Relaxed point defects in Ba3AlBrTe4 (I4/mcm)

Each is one defect in a periodic cell, named by the atoms that it adds and removes. Nearby atoms may have rearranged, and its site needn't be the most stable one. Unless it was free, the lattice is the bulk crystal's, which may come from another functional.

One Br vacancy (Al8Ba24Br7Te32, net moment 1 μB), relaxed in r2SCAN+rVV10:
71
Lattice="-8.9815 -8.9815 0 8.9815 -8.9815 0 0 -17.9631 15.8317" pbc="T T T"
Ba 1.394 -14.807 0
Ba -1.364 -12.104 0
Ba -5.826 -10.376 0
Ba 3.123 -10.346 0
Br 0 -8.982 0
Ba -3.123 -7.618 0
Ba 5.826 -7.587 0
Ba 1.364 -5.859 0
Br -4.491 -4.491 0
Br 4.491 -4.491 0
Ba -1.394 -3.156 0
Te 3.032 -16.589 2.3
Te -1.375 -14.931 2.3
Te -7.607 -12.013 2.3
Te 1.424 -12.044 2.326
Te -3.063 -10.405 2.326
Te 5.95 -10.356 2.3
Te 3.063 -7.558 2.326
Te -1.424 -5.919 2.326
Al 0.003 -13.484 3.946
Al -4.502 -8.985 3.946
Al 4.502 -8.978 3.946
Al -0.003 -4.479 3.946
Ba 0 -17.963 4.009
Ba -4.491 -13.472 3.956
Ba 4.491 -13.472 3.956
Ba 0 -8.982 3.962
Te -1.431 -21.042 5.594
Te 3.079 -19.394 5.594
Te -3.079 -16.532 5.594
Te 5.897 -16.548 5.588
Te -7.566 -14.879 5.588
Te 1.431 -14.884 5.594
Te -1.415 -12.066 5.588
Te 3.084 -10.397 5.588
Ba -1.38 -23.831 7.916
Ba 1.368 -21.084 7.916
Ba -3.121 -19.331 7.916
Ba 5.868 -19.343 7.916
Br 0 -17.963 7.916
Ba -5.868 -16.583 7.916
Ba 3.121 -16.595 7.916
Ba -1.368 -14.842 7.916
Br -4.491 -13.472 7.916
Br 4.491 -13.472 7.916
Ba 1.38 -12.095 7.916
Br 0 -8.982 7.916
Te -3.084 -25.53 10.244
Te 1.415 -23.86 10.244
Te -1.431 -21.042 10.238
Te 7.566 -21.047 10.244
Te -5.897 -19.378 10.244
Te 3.079 -19.394 10.238
Te -3.079 -16.532 10.238
Te 1.431 -14.884 10.238
Ba 0 -17.963 11.823
Ba 0 -26.945 11.87
Al 4.502 -26.941 11.886
Al -8.978 -22.466 11.886
Ba -4.491 -22.454 11.875
Ba 4.491 -22.454 11.875
Al -0.003 -22.442 11.886
Al 4.479 -17.966 11.886
Te 1.424 -30.007 13.505
Te -3.063 -28.368 13.505
Te -5.95 -25.57 13.532
Te 3.063 -25.521 13.505
Te -1.424 -23.882 13.505
Te 7.607 -23.913 13.532
Te 1.375 -20.995 13.532
Te -3.032 -19.338 13.532
